Relaxed surfaces of MgCuAs (I-4c2)

Miller indices refer to the conventional cell with roughly a = 8.3 Å, c = 11.4 Å. A slab's termination, or an adsorbate's site, needn't be the most stable one. Unless it was free, the lattice is the bulk crystal's, which may come from another functional.

A (001) slab (16 As, 16 Cu and 16 Mg atoms), relaxed in r2SCAN:
48
Lattice="8.2998 0 0 0 8.2998 0 0 0 25.8705" pbc="T T F"
Cu 0 0 7.901
Mg 4.434 1.804 8.448
Mg 3.865 6.496 8.448
As 2.166 0.359 8.499
As 6.176 3.808 8.547
As 2.124 4.491 8.547
As 6.134 7.941 8.499
Mg 0.29 2.599 8.615
Mg 8.01 5.701 8.615
Cu 6.536 1.727 10.028
Cu 1.763 6.573 10.028
Cu 2.403 2.343 10.086
Cu 4.15 4.15 10.118
Cu 5.897 5.957 10.086
Cu 0 0 10.365
As 4.407 2.035 11.494
As 3.893 6.265 11.494
As 0.257 2.101 11.557
Mg 6.561 3.897 11.602
Mg 1.739 4.403 11.602
As 8.042 6.199 11.557
Mg 2.419 0.217 11.711
Mg 5.881 8.082 11.711
Cu 4.15 4.15 12.854
Cu 0 0 13.017
Mg 3.933 1.731 14.159
Mg 4.367 6.569 14.159
Mg 8.047 2.411 14.269
As 2.049 3.893 14.314
As 6.251 4.407 14.314
Mg 0.253 5.889 14.269
As 6.185 0.257 14.376
As 2.115 8.043 14.376
Cu 4.15 4.15 15.505
Cu 0 0 15.753
Cu 1.807 1.747 15.784
Cu 5.877 2.386 15.843
Cu 2.423 5.913 15.843
Cu 6.493 6.553 15.784
As 7.958 2.026 17.324
Mg 1.551 3.86 17.256
Mg 6.749 4.44 17.256
As 0.342 6.274 17.324
Mg 5.954 0.284 17.422
As 3.791 1.984 17.371
As 4.509 6.315 17.371
Mg 2.346 8.015 17.422
Cu 4.15 4.15 17.97

A (101) slab (16 As, 16 Cu and 16 Mg atoms), relaxed in r2SCAN with the first 17 atoms held:
48
Lattice="8.2339 0 0 4.0507 7.1686 0 0 0 27.6458" pbc="T T F"
As 8.24 2.414 12.068
As 4.309 2.314 12.211
As 10.445 5.894 12.199
As 6.33 6.088 12.349
Cu 2.158 3.427 12.885
Cu 0.132 0.077 13.049
Cu 8.504 7.13 13.214
Mg 4.443 4.619 13.648
Mg 8.106 4.551 13.746
Mg 6.364 1.687 13.9
Mg 2.291 1.158 14.273
Cu 10.392 6.064 14.734
As 2.105 3.623 15.438
As 8.317 0.25 15.581
As 6.219 3.83 15.569
As 4.364 0.152 15.719
Cu 4.045 4.998 16.255
Mg 6.024 6.344 7.513
Mg 10.216 6.066 7.83
Cu 5.941 3.633 8.249
As 6.031 1.277 8.615
As 8.004 5.021 8.689
As 1.971 1.422 8.777
Cu 8.094 2.566 8.755
As 4.115 4.997 8.867
Cu 4.047 2.48 9.514
Cu 6.102 6.287 10.017
Mg 10.048 3.871 10.205
Mg 7.918 0.288 10.268
Mg 8.611 7.153 10.483
Mg 6.243 3.673 10.881
Cu 2.166 1.296 11.342
Cu 8.341 4.904 16.449
Cu 6.344 1.46 16.608
Mg 3.91 2.455 17.003
Mg 6.198 6.44 16.985
Mg 8.821 2.343 17.149
Mg 10.379 6.131 17.739
Cu 6.491 3.605 18.033
As 4.226 4.767 18.841
As 2.269 1.206 19.137
As 8.531 4.739 19.086
As 6.393 1.348 19.277
Cu 6.364 5.711 19.386
Cu 4.299 2.52 19.525
Cu 8.491 2.474 19.674
Mg 4.191 7.039 20.008
Mg 8.444 7.102 20.049
